Relaxed structures from a DFT study of these cases:
- interstitial Cl in Zr4Al3 (P6/mmm)
- off-center Cl on Zr's site in Zr4Al3 (P6/mmm)
- off-center Cl on Al's site in Zr4Al3 (P6/mmm)

They can include metastable forms and reference structures, such as a clean host or a free molecule. Learned potentials proposed many of the starting structures, and made any amorphous part.

A periodic cell (Al81ClZr108), relaxed in r2SCAN:
190
Lattice="0 0 16.1512 16.3255 0 0 -8.1627 14.1383 0" pbc="T T T"
Al 5.45 4.717 0.002
Al -4.076 7.06 0.011
Al 4.089 7.074 0.002
Al 6.808 7.072 0.004
Al 9.528 7.067 0.001
Al -2.721 9.421 0.001
Al 8.163 9.43 0.001
Al -6.807 11.791 0.011
Al -4.086 11.784 0.001
Al -1.366 11.779 0.004
Al 1.353 11.777 0.002
Al -0.008 14.134 0.002
Zr 5.431 0.003 1.402
Zr 10.883 0 1.404
Zr -0.041 0.071 1.411
Zr -2.68 4.641 1.411
Zr 2.721 4.713 1.404
Zr 8.173 4.71 1.402
Zr -5.442 9.426 1.402
Zr -0.003 9.415 1.402
Zr 5.444 9.436 1.402
Cl -1.36 2.356 1.492
Zr 2.714 1.577 2.708
Zr 8.147 1.565 2.692
Zr 5.458 3.148 2.692
Zr 10.89 3.136 2.708
Zr 0.002 6.275 2.708
Zr 5.446 6.286 2.691
Zr 10.894 6.272 2.69
Zr -2.716 7.84 2.69
Zr 2.734 7.866 2.692
Zr 8.168 7.857 2.69
Zr -2.726 10.994 2.69
Zr 2.708 10.985 2.692
Zr 8.158 11.011 2.69
Zr -5.452 12.579 2.69
Zr -0.004 12.565 2.691
Zr 5.44 12.576 2.708
Zr 13.351 1.425 2.951
Zr 0.253 3.288 2.951
Zr 5.44 0.001 3.981
Zr -2.736 4.738 4.026
Zr 2.776 4.744 4.016
Zr 8.165 4.712 3.981
Zr -5.442 9.426 3.976
Zr 0 9.423 3.981
Zr 5.442 9.428 3.981
Zr -8.148 14.113 4.026
Zr 2.666 14.107 4.016
Al -1.36 2.356 5.44
Al 4.097 2.358 5.397
Al 6.802 2.356 5.39
Al 9.507 2.354 5.397
Al 5.459 4.717 5.392
Al 10.875 4.715 5.395
Al -4.083 7.071 5.388
Al -1.358 7.078 5.395
Al 1.37 7.082 5.397
Al 4.094 7.082 5.392
Al 6.809 7.073 5.383
Al 9.524 7.07 5.381
Al -2.723 9.425 5.381
Al 2.721 9.426 5.39
Al 8.164 9.426 5.381
Al -6.801 11.78 5.388
Al -4.083 11.781 5.381
Al -1.368 11.778 5.383
Al 1.348 11.769 5.392
Al 4.072 11.769 5.397
Al 6.8 11.773 5.395
Al -5.433 14.136 5.395
Al -0.017 14.134 5.392
Al 1.391 2.354 5.474
Al 12.214 2.359 5.474
Al 0.013 4.74 5.474
Al 5.429 14.111 5.474
Zr -2.723 4.716 6.807
Zr 2.743 4.726 6.813
Zr 8.164 4.716 6.787
Zr -5.442 9.426 6.78
Zr -0.003 9.426 6.787
Zr 5.445 9.425 6.787
Zr -8.161 14.135 6.807
Zr -2.722 14.135 6.787
Zr 2.699 14.125 6.813
Zr 2.73 1.569 8.087
Zr 8.156 1.57 8.08
Zr 13.602 1.57 8.103
Zr 0.002 3.143 8.103
Zr 5.449 3.143 8.08
Zr 10.874 3.143 8.087
Zr 0.003 6.292 8.087
Zr 5.447 6.287 8.077
Zr 10.879 6.289 8.077
Zr -2.723 7.862 8.077
Zr 2.725 7.86 8.08
Zr 8.166 7.857 8.076
Zr -2.725 10.994 8.076
Zr 2.716 10.991 8.08
Zr 8.165 10.989 8.077
Zr -5.437 12.562 8.077
Zr -0.005 12.564 8.077
Zr 5.439 12.559 8.087
Zr -2.726 4.722 9.369
Zr 2.732 4.719 9.369
Zr 8.162 4.717 9.363
Zr -5.442 9.426 9.364
Zr -0.003 9.428 9.363
Zr 5.445 9.423 9.363
Zr -8.157 14.129 9.369
Zr -2.72 14.134 9.363
Zr 2.71 14.132 9.369
Al -1.36 2.356 10.747
Al 1.376 2.354 10.745
Al 12.228 2.358 10.745
Al 0.006 4.727 10.745
Al 5.436 14.124 10.745
Al 4.093 2.356 10.76
Al 6.802 2.356 10.763
Al 9.511 2.357 10.76
Al 5.452 4.716 10.765
Al 10.878 4.718 10.764
Al -4.083 7.072 10.767
Al -1.362 7.077 10.764
Al 1.366 7.08 10.76
Al 4.089 7.076 10.765
Al 6.807 7.072 10.767
Al 9.524 7.072 10.766
Al -2.724 9.426 10.766
Al 2.721 9.426 10.763
Al 8.166 9.425 10.766
Al -6.8 11.779 10.767
Al -4.082 11.779 10.766
Al -1.365 11.779 10.767
Al 1.353 11.775 10.765
Al 4.076 11.771 10.76
Al 6.804 11.774 10.764
Al -5.436 14.133 10.764
Al -0.01 14.135 10.765
Zr -0.002 0.004 12.149
Zr -2.719 4.709 12.149
Zr 2.74 4.724 12.15
Zr 8.163 4.717 12.169
Zr -5.442 9.426 12.174
Zr -0.003 9.427 12.169
Zr 5.445 9.424 12.169
Zr -2.721 14.134 12.169
Zr 2.702 14.127 12.15
Zr 13.503 1.512 13.347
Zr 0.102 3.201 13.347
Zr 2.747 1.566 13.431
Zr 10.857 3.146 13.431
Zr 0.009 6.309 13.431
Zr 5.433 12.542 13.431
Zr 8.148 1.567 13.451
Zr 5.457 3.146 13.451
Zr 5.451 6.289 13.459
Zr 10.882 6.287 13.457
Zr -2.723 7.858 13.457
Zr 2.732 7.866 13.451
Zr 8.166 7.856 13.461
Zr -2.724 10.995 13.461
Zr 2.71 10.985 13.451
Zr 8.165 10.993 13.457
Zr -5.44 12.564 13.457
Zr -0.01 12.562 13.459
Zr 2.755 4.732 14.72
Zr 8.16 4.714 14.747
Zr -2.749 4.761 14.724
Zr 0 9.429 14.747
Zr 5.442 9.422 14.747
Zr -8.135 14.09 14.724
Zr -2.718 14.137 14.747
Zr 2.687 14.119 14.72
Zr -5.442 9.426 14.751
Al -1.36 2.356 15.434
Al 2.712 0.008 16.147
Al 12.208 2.34 16.054
Al 1.396 2.372 16.054
Al 4.089 2.362 16.14
Al 6.802 2.356 16.149
Al 9.516 2.35 16.14
Al 0.032 4.736 16.054
Al 10.892 4.705 16.147
Al -1.358 7.058 16.147
Al 1.369 7.072 16.14
Al 2.721 9.426 16.149
Al 4.072 11.779 16.14
Al 6.8 11.793 16.147
Al 5.41 14.115 16.054

A periodic cell (Al81ClZr107), relaxed in r2SCAN:
189
Lattice="0 0 16.1512 16.3255 0 0 -8.1627 14.1383 0" pbc="T T T"
Al 8.163 0.006 0.003
Al 4.099 2.37 -0.001
Al 6.806 2.364 -0.001
Al 9.519 2.364 -0.001
Al 12.226 2.37 -0.001
Al 5.445 4.723 0.002
Al 10.88 4.723 0.002
Al -4.086 7.083 0.004
Al 4.086 7.083 0.004
Al 6.804 7.075 0.002
Al 9.522 7.075 0.002
Al -2.72 9.434 -0.001
Al 2.72 9.434 -0.001
Al 8.163 9.424 -0.001
Al -6.789 11.769 0.027
Al -1.36 11.79 0.001
Al 1.36 11.79 0.001
Al 6.789 11.769 0.027
Zr 5.431 0.011 1.404
Zr 10.895 0.011 1.404
Zr -2.712 4.719 1.393
Zr 2.712 4.719 1.393
Zr 8.163 4.718 1.404
Zr -5.445 9.437 1.402
Zr 0 9.439 1.402
Zr 5.445 9.437 1.402
Cl 0 0.805 1.771
Zr 2.714 1.558 2.661
Zr 8.163 1.572 2.691
Zr 13.612 1.558 2.661
Zr 5.434 3.142 2.688
Zr 10.892 3.142 2.688
Zr 0 3.247 2.66
Zr 0 6.31 2.69
Zr 5.438 6.284 2.692
Zr 10.888 6.284 2.692
Zr -2.724 7.86 2.691
Zr 2.724 7.86 2.691
Zr 8.163 7.858 2.694
Zr -2.726 11.004 2.692
Zr 2.726 11.004 2.692
Zr 8.163 10.95 2.709
Zr -5.421 12.52 2.699
Zr 5.421 12.52 2.699
Zr 0 12.574 2.692
Zr 5.432 0 3.982
Zr 10.894 0 3.982
Zr -2.715 4.704 3.974
Zr 2.715 4.704 3.974
Zr 8.163 4.71 3.983
Zr 0 9.43 3.985
Zr 5.439 9.416 3.99
Zr 10.887 9.416 3.99
Zr 8.163 13.983 3.967
Al 8.163 -0.001 5.384
Al -1.341 2.32 5.36
Al 1.341 2.32 5.36
Al 4.068 2.344 5.365
Al 12.257 2.344 5.365
Al 6.799 2.352 5.377
Al 9.527 2.352 5.377
Al 0 4.705 5.375
Al 5.437 4.705 5.379
Al 10.888 4.705 5.379
Al -4.079 7.063 5.385
Al -1.36 7.067 5.382
Al 1.36 7.067 5.382
Al 4.079 7.063 5.385
Al 6.8 7.061 5.387
Al 9.525 7.061 5.387
Al -2.72 9.423 5.386
Al 2.72 9.423 5.386
Al 8.163 9.41 5.398
Al -4.084 11.776 5.388
Al -1.361 11.782 5.385
Al 1.361 11.782 5.385
Al 4.084 11.776 5.388
Al 6.803 11.759 5.404
Al 9.523 11.759 5.404
Al -5.47 14.124 5.365
Al 5.47 14.124 5.365
Zr 0 0.002 6.832
Zr 2.719 4.705 6.78
Zr 8.163 4.705 6.783
Zr 13.607 4.705 6.78
Zr 0 9.424 6.786
Zr 5.444 9.423 6.795
Zr 10.882 9.423 6.795
Zr -2.729 14.134 6.785
Zr 2.729 14.134 6.785
Zr 2.717 1.564 8.078
Zr 8.163 1.568 8.071
Zr 13.608 1.564 8.078
Zr 0 3.132 8.073
Zr 5.437 3.135 8.071
Zr 10.888 3.135 8.071
Zr 0 6.275 8.07
Zr 5.439 6.279 8.074
Zr 10.887 6.279 8.074
Zr 8.163 7.849 8.082
Zr -2.721 7.851 8.074
Zr 2.721 7.851 8.074
Zr -2.723 10.995 8.078
Zr 2.723 10.995 8.078
Zr 8.163 10.988 8.101
Zr -5.442 12.562 8.094
Zr 0 12.569 8.075
Zr 5.442 12.562 8.094
Zr 5.439 0 9.366
Zr 10.886 0 9.366
Zr -2.719 4.709 9.36
Zr 2.719 4.709 9.36
Zr 8.163 4.711 9.362
Zr -5.442 9.426 9.376
Zr 0 9.425 9.364
Zr 5.442 9.426 9.376
Zr 8.163 14.134 9.399
Al 2.713 0 10.785
Al 8.163 0.001 10.766
Al 13.612 0 10.785
Al -1.357 2.349 10.777
Al 1.357 2.349 10.777
Al 4.08 2.355 10.771
Al 6.801 2.356 10.764
Al 9.524 2.356 10.764
Al 12.246 2.355 10.771
Al 0 4.711 10.768
Al 5.441 4.712 10.764
Al 10.884 4.712 10.764
Al -4.081 7.07 10.765
Al -1.36 7.069 10.764
Al 1.36 7.069 10.764
Al 4.081 7.07 10.765
Al 6.803 7.07 10.769
Al 9.523 7.07 10.769
Al -2.722 9.427 10.767
Al 2.722 9.427 10.767
Al 8.163 9.429 10.784
Al -6.806 11.789 10.796
Al -4.084 11.784 10.78
Al -1.361 11.784 10.768
Al 1.361 11.784 10.768
Al 4.084 11.784 10.78
Al 6.806 11.789 10.796
Zr 5.439 0.001 12.168
Zr 10.887 0.001 12.168
Zr -2.721 4.714 12.155
Zr 2.721 4.714 12.155
Zr 8.163 4.714 12.166
Zr -5.444 9.431 12.175
Zr 0 9.428 12.166
Zr 5.444 9.431 12.175
Zr 0 0.008 12.253
Zr 2.718 1.563 13.47
Zr 8.163 1.578 13.454
Zr 13.608 1.563 13.47
Zr 0 3.136 13.466
Zr 5.444 3.148 13.454
Zr 10.882 3.148 13.454
Zr 0 6.291 13.453
Zr 5.446 6.289 13.456
Zr 10.879 6.289 13.456
Zr -2.72 7.864 13.454
Zr 2.72 7.864 13.454
Zr 8.163 7.861 13.463
Zr -2.721 11.002 13.46
Zr 2.721 11.002 13.46
Zr 8.163 11.024 13.508
Zr -5.46 12.58 13.497
Zr 0 12.57 13.457
Zr 5.46 12.58 13.497
Zr 5.453 0.008 14.747
Zr 10.873 0.008 14.747
Zr 8.163 4.72 14.747
Zr -2.746 4.763 14.725
Zr 2.746 4.763 14.725
Zr -5.441 9.429 14.747
Zr 0 9.438 14.745
Zr 5.441 9.429 14.747
Zr 0 0.013 15.07
Al 1.435 2.482 16.022
Al 14.891 2.482 16.022
Al 2.781 0.005 16.131
Al 13.544 0.005 16.131
Al 0 4.748 16.145
Al -1.363 7.089 16.147
Al 1.363 7.089 16.147
Al -4.072 11.782 16.147
Al 4.072 11.782 16.147

A periodic cell (Al81ClZr107), relaxed in r2SCAN:
189
Lattice="0 0 16.1512 16.3255 0 0 -8.1627 14.1383 0" pbc="T T T"
Al 2.713 0.009 0.009
Al 13.607 0.006 0
Al 4.065 2.367 0.001
Al 6.798 2.356 0.003
Al 9.522 2.354 0.003
Al 12.251 2.355 0
Al 10.881 4.71 0.002
Al 1.362 7.049 0.001
Al -1.357 7.058 0.009
Al 9.523 7.069 0.002
Al 12.243 7.067 0.001
Al -2.721 9.422 0.006
Al 2.719 9.422 0.003
Al 8.162 9.425 0.002
Al -4.084 11.784 0.006
Al -1.363 11.78 0.006
Al 1.357 11.779 0.007
Al 4.079 11.783 0.003
Al 6.799 11.78 0.002
Al 9.521 11.782 0.001
Al -0.004 14.137 0.007
Zr 2.797 4.757 1.347
Zr 5.415 0.012 1.409
Zr 10.899 0.009 1.405
Zr 8.162 4.709 1.404
Zr 13.564 4.725 1.39
Zr -5.443 9.425 1.406
Zr -0.003 9.396 1.409
Zr 5.438 9.426 1.404
Zr 8.153 14.097 1.39
Zr 2.666 1.613 2.692
Zr 8.156 1.572 2.692
Zr 13.611 1.574 2.692
Zr 5.404 3.145 2.692
Zr 10.905 3.131 2.692
Cl 0.908 3.666 2.692
Zr 0.009 6.215 2.692
Zr 5.444 6.285 2.692
Zr 10.891 6.281 2.692
Zr -2.719 7.836 2.692
Zr 2.704 7.82 2.692
Zr 8.155 7.85 2.692
Zr -2.725 10.994 2.692
Zr 2.718 10.99 2.692
Zr 8.164 11.004 2.692
Zr -5.457 12.578 2.692
Zr -0.004 12.565 2.692
Zr 5.443 12.592 2.692
Zr 5.415 0.012 3.975
Zr 10.899 0.009 3.979
Zr 8.162 4.709 3.979
Zr 13.564 4.725 3.994
Zr 2.797 4.757 4.037
Zr -5.443 9.425 3.978
Zr -0.003 9.396 3.975
Zr 5.438 9.426 3.979
Zr 8.153 14.097 3.994
Al 2.713 0.009 5.375
Al 13.607 0.006 5.384
Al -1.353 2.36 5.429
Al 4.065 2.367 5.383
Al 6.798 2.356 5.38
Al 9.522 2.354 5.38
Al 12.251 2.355 5.384
Al 5.455 4.717 5.399
Al 10.881 4.71 5.382
Al 1.362 7.049 5.383
Al -1.357 7.058 5.375
Al 4.092 7.078 5.399
Al 6.807 7.072 5.387
Al 9.523 7.069 5.382
Al 12.243 7.067 5.383
Al -2.721 9.422 5.378
Al 2.719 9.422 5.38
Al 8.162 9.425 5.382
Al -4.084 11.784 5.378
Al -1.363 11.78 5.378
Al 1.357 11.779 5.377
Al 4.079 11.783 5.38
Al 6.799 11.78 5.382
Al 9.521 11.782 5.383
Al -0.004 14.137 5.377
Al 1.378 2.341 5.572
Al -0.005 4.735 5.572
Zr 5.432 0.004 6.78
Zr 10.886 0.001 6.784
Zr 2.718 4.711 6.821
Zr 8.162 4.712 6.782
Zr 13.594 4.712 6.784
Zr -5.442 9.425 6.781
Zr -0.001 9.415 6.78
Zr 5.441 9.425 6.782
Zr 8.156 14.13 6.784
Zr 2.738 1.556 8.113
Zr 8.163 1.567 8.073
Zr 13.599 1.568 8.088
Zr -0.009 3.137 8.119
Zr 5.449 3.14 8.084
Zr 10.883 3.142 8.075
Zr -0.004 6.306 8.113
Zr 5.448 6.287 8.084
Zr 10.883 6.285 8.076
Zr -2.726 7.857 8.077
Zr 2.723 7.862 8.084
Zr 8.164 7.855 8.077
Zr -2.719 10.997 8.072
Zr 2.718 10.998 8.073
Zr 8.163 10.995 8.076
Zr -5.442 12.562 8.077
Zr -0.002 12.566 8.07
Zr 5.442 12.567 8.075
Zr 10.882 -0.001 9.365
Zr 2.723 4.714 9.384
Zr 8.165 4.712 9.364
Zr 13.601 4.715 9.371
Zr -5.442 9.426 9.363
Zr -0.001 9.434 9.363
Zr 5.442 9.428 9.364
Zr -2.714 14.133 9.363
Zr 8.163 14.134 9.371
Al 8.164 -0.001 10.767
Al 1.365 2.353 10.767
Al 4.092 2.353 10.767
Al 6.807 2.355 10.767
Al 9.523 2.355 10.767
Al 12.24 2.356 10.767
Al 14.96 2.354 10.767
Al -0.001 4.719 10.767
Al 5.449 4.713 10.767
Al 10.881 4.713 10.767
Al -4.085 7.072 10.767
Al -1.366 7.078 10.767
Al 1.363 7.08 10.767
Al 4.085 7.075 10.767
Al 6.805 7.071 10.767
Al 9.524 7.07 10.767
Al -2.723 9.428 10.767
Al 2.722 9.431 10.767
Al 8.164 9.426 10.767
Al -6.801 11.778 10.767
Al -4.08 11.779 10.767
Al -1.36 11.782 10.767
Al 1.36 11.784 10.767
Al 4.081 11.782 10.767
Al 6.801 11.78 10.767
Al -5.437 14.129 10.767
Al 5.439 14.135 10.767
Zr 10.882 -0.001 12.17
Zr 2.723 4.714 12.151
Zr 8.165 4.712 12.171
Zr 13.601 4.715 12.164
Zr -5.442 9.426 12.172
Zr -0.001 9.434 12.172
Zr 5.442 9.428 12.171
Zr -2.714 14.133 12.172
Zr 8.163 14.134 12.164
Zr 2.738 1.556 13.422
Zr 13.599 1.568 13.447
Zr -0.009 3.137 13.416
Zr -0.004 6.306 13.422
Zr 8.163 1.567 13.461
Zr 5.449 3.14 13.451
Zr 10.883 3.142 13.46
Zr 5.448 6.287 13.45
Zr 10.883 6.285 13.459
Zr -2.726 7.857 13.458
Zr 2.723 7.862 13.451
Zr 8.164 7.855 13.457
Zr -2.719 10.997 13.463
Zr 2.718 10.998 13.461
Zr 8.163 10.995 13.459
Zr -5.442 12.562 13.458
Zr -0.002 12.566 13.465
Zr 5.442 12.567 13.46
Zr 2.718 4.711 14.714
Zr 5.432 0.004 14.755
Zr 10.886 0.001 14.751
Zr 8.162 4.712 14.753
Zr 13.594 4.712 14.751
Zr -5.442 9.425 14.754
Zr -0.001 9.415 14.755
Zr 5.441 9.425 14.753
Zr 8.156 14.13 14.751
Al 1.378 2.341 15.963
Al -0.005 4.735 15.963
Al -1.353 2.36 16.106
Al 5.455 4.717 16.136
Al 4.092 7.078 16.136
Al 6.807 7.072 16.148

A periodic cell (Al80ClZr108, net moment 0.7 μB), relaxed in r2SCAN:
189
Lattice="0 0 16.1512 16.3255 0 0 -8.1627 14.1383 0" pbc="T T T"
Al 2.728 0 0.003
Al 8.165 -0.001 0.001
Al 5.439 4.714 0.001
Al 10.876 4.713 0.003
Al -4.075 7.058 0.005
Al -1.357 7.076 0.003
Al 4.081 7.066 0.001
Al 6.801 7.068 0
Al 9.522 7.067 0
Al -2.718 9.425 0
Al 8.16 9.426 0
Al -6.808 11.793 0.005
Al -4.08 11.784 0
Al -1.359 11.783 0
Al 1.361 11.785 0.001
Al 6.799 11.775 0.003
Cl -1.36 2.356 0.974
Zr -0.023 0.039 1.385
Zr 10.898 0.008 1.41
Zr -2.698 4.674 1.385
Zr 2.706 4.704 1.41
Zr 8.158 4.714 1.402
Zr -5.442 9.426 1.401
Zr 0.001 9.43 1.402
Zr 5.441 9.421 1.402
Zr -2.717 14.137 1.402
Zr 2.709 1.576 2.691
Zr 8.152 1.57 2.693
Zr 5.452 3.143 2.693
Zr 10.895 3.137 2.691
Zr -0.001 6.271 2.691
Zr 5.443 6.285 2.693
Zr 10.888 6.279 2.688
Zr -2.719 7.849 2.688
Zr 2.727 7.863 2.693
Zr 8.164 7.855 2.691
Zr -2.722 10.996 2.691
Zr 2.715 10.988 2.693
Zr 8.161 11.002 2.688
Zr -5.446 12.572 2.688
Zr -0.002 12.566 2.693
Zr 5.443 12.58 2.691
Zr 13.498 1.509 2.811
Zr 0.107 3.203 2.811
Zr 5.443 0 3.981
Zr -2.728 4.724 3.981
Zr 2.738 4.723 3.999
Zr 8.162 4.713 3.981
Zr -5.442 9.426 3.977
Zr 0.001 9.426 3.981
Zr 5.441 9.425 3.981
Zr -8.156 14.127 3.981
Zr 2.704 14.128 3.999
Al 2.724 -0.001 5.384
Al -1.36 2.356 5.404
Al 1.372 2.356 5.412
Al 4.088 2.357 5.387
Al 6.802 2.356 5.387
Al 9.517 2.356 5.387
Al 12.233 2.357 5.412
Al 0.005 4.723 5.412
Al 5.448 4.714 5.388
Al 10.881 4.714 5.384
Al -4.082 7.07 5.381
Al -1.36 7.072 5.384
Al 1.364 7.074 5.387
Al 4.086 7.074 5.388
Al 6.805 7.071 5.383
Al 9.524 7.07 5.381
Al -2.722 9.425 5.381
Al 2.721 9.426 5.387
Al 8.164 9.426 5.381
Al -6.802 11.781 5.381
Al -4.082 11.781 5.381
Al -1.363 11.78 5.383
Al 1.356 11.777 5.388
Al 4.078 11.777 5.387
Al 6.802 11.779 5.384
Al -0.006 14.137 5.388
Al 5.437 14.128 5.412
Zr 0.001 -0.001 6.788
Zr 5.441 -0.001 6.786
Zr -2.722 4.714 6.788
Zr 2.729 4.717 6.797
Zr 8.163 4.714 6.786
Zr -5.442 9.426 6.782
Zr -0.002 9.426 6.786
Zr 5.443 9.425 6.786
Zr 2.713 14.134 6.797
Zr 2.722 1.57 8.077
Zr 8.159 1.571 8.077
Zr 13.605 1.571 8.083
Zr 0 3.142 8.083
Zr 5.446 3.141 8.077
Zr 10.883 3.143 8.077
Zr 0 6.285 8.077
Zr 5.443 6.284 8.077
Zr 10.883 6.285 8.074
Zr -2.722 7.856 8.074
Zr 2.723 7.858 8.077
Zr 8.164 7.855 8.074
Zr -2.722 10.996 8.074
Zr 2.719 10.993 8.077
Zr 8.163 10.995 8.074
Zr -5.441 12.566 8.074
Zr -0.001 12.567 8.077
Zr 5.442 12.566 8.077
Zr 5.442 -0.001 9.364
Zr -2.724 4.718 9.364
Zr 2.726 4.716 9.365
Zr 8.163 4.714 9.364
Zr -5.442 9.426 9.364
Zr -0.001 9.426 9.364
Zr 5.443 9.425 9.364
Zr -8.16 14.133 9.364
Zr 2.715 14.135 9.365
Al 8.161 -0.001 10.766
Al -1.36 2.356 10.757
Al 1.363 2.355 10.756
Al 4.084 2.356 10.766
Al 6.802 2.356 10.765
Al 9.521 2.357 10.766
Al 12.242 2.357 10.756
Al 0 4.716 10.756
Al 5.444 4.714 10.766
Al 10.881 4.715 10.766
Al -4.084 7.073 10.765
Al -1.362 7.072 10.766
Al 1.361 7.071 10.766
Al 4.083 7.07 10.766
Al 6.804 7.07 10.767
Al 9.523 7.071 10.767
Al -2.722 9.426 10.767
Al 2.721 9.426 10.765
Al 8.164 9.425 10.767
Al -6.8 11.778 10.765
Al -4.081 11.78 10.767
Al -1.362 11.781 10.767
Al 1.358 11.781 10.766
Al 4.08 11.78 10.766
Al 6.803 11.779 10.766
Al -5.44 14.136 10.766
Al 5.441 14.135 10.756
Zr 5.444 -0.001 12.169
Zr 10.888 0.003 12.164
Zr -2.726 4.722 12.16
Zr 2.717 4.71 12.164
Zr 8.161 4.714 12.169
Zr -5.442 9.426 12.172
Zr 0 9.428 12.169
Zr 5.442 9.423 12.169
Zr -8.158 14.129 12.16
Zr 2.717 1.571 13.449
Zr 13.583 1.558 13.405
Zr 10.888 3.142 13.449
Zr 0.022 3.154 13.405
Zr -0.002 6.28 13.449
Zr 5.444 12.571 13.449
Zr 8.154 1.57 13.454
Zr 5.45 3.143 13.454
Zr 5.444 6.285 13.459
Zr 10.888 6.282 13.46
Zr -2.721 7.85 13.46
Zr 2.726 7.861 13.454
Zr 8.163 7.855 13.46
Zr -2.721 10.996 13.46
Zr 2.716 10.99 13.454
Zr 8.163 11.001 13.46
Zr -5.446 12.569 13.46
Zr -0.003 12.566 13.459
Zr 10.882 -0.001 14.735
Zr -2.738 4.743 14.722
Zr 2.722 4.714 14.735
Zr 8.154 4.715 14.746
Zr -5.442 9.426 14.749
Zr 0.003 9.435 14.746
Zr 5.439 9.416 14.746
Zr -8.145 14.108 14.722
Zr -2.712 14.136 14.746
Al 12.174 2.346 16.106
Al 1.431 2.367 16.106
Al 4.09 2.357 16.146
Al 6.802 2.356 16.148
Al 9.514 2.355 16.146
Al 0.044 4.768 16.106
Al 1.366 7.076 16.146
Al 2.721 9.426 16.148
Al 4.076 11.775 16.146
Al 5.398 14.083 16.106
